Relaxed point defects in HfSi2 (Cmcm)

Each is one defect in a periodic cell, named by the atoms that it adds and removes. Nearby atoms may have rearranged, and its site needn't be the most stable one. Unless it was free, the lattice is the bulk crystal's, which may come from another functional.

One interstitial O atom (Hf18OSi36), relaxed in r2SCAN with the lattice free:
55
Lattice="5.5146 -7.3678 0 5.5222 7.3735 0 0 0 10.9241" pbc="T T T"
Hf 5.522 -5.81 0.886
Si 3.681 -3.694 0.877
Si 7.355 -3.69 0.862
Si 1.837 -0.829 0.853
Si 5.502 -0.772 0.86
Si 9.199 -0.777 0.86
Hf 3.664 1.569 0.887
Hf 7.355 1.565 0.862
Si 5.531 3.68 0.868
Si 5.46 -3.643 2.653
Hf 3.676 -1.569 2.68
Hf 7.346 -1.563 2.656
Si 1.837 0.676 2.662
Si 5.536 0.773 2.685
Si 9.169 0.764 2.682
Si 3.74 3.73 2.656
Si 7.364 3.695 2.685
Hf 5.522 5.801 2.679
Hf 5.398 -5.846 4.515
Si 3.705 -3.679 4.515
Si 7.519 -3.373 4.515
Si 1.837 -0.79 4.515
Si 5.523 -0.766 4.515
Si 9.177 -0.781 4.515
Hf 3.773 1.565 4.515
Hf 7.366 1.585 4.515
O 1.806 2.367 4.515
Si 5.544 3.699 4.515
Hf 3.676 -1.569 6.35
Si 5.536 0.773 6.344
Si 9.169 0.764 6.347
Si 7.364 3.695 6.344
Si 5.46 -3.643 6.376
Hf 7.346 -1.563 6.374
Si 1.837 0.676 6.367
Si 3.74 3.73 6.373
Hf 5.522 5.801 6.35
Hf 5.522 -5.81 8.144
Hf 3.664 1.569 8.142
Si 3.681 -3.694 8.153
Si 7.355 -3.69 8.167
Si 1.837 -0.829 8.176
Si 5.502 -0.772 8.17
Si 9.199 -0.777 8.17
Hf 7.355 1.565 8.168
Si 5.531 3.68 8.162
Si 5.524 -3.685 9.977
Hf 3.678 -1.578 9.977
Hf 7.351 -1.553 9.977
Si 1.839 0.755 9.977
Si 5.504 0.795 9.977
Si 9.206 0.79 9.977
Si 3.669 3.689 9.977
Si 7.359 3.687 9.977
Hf 5.517 5.796 9.977
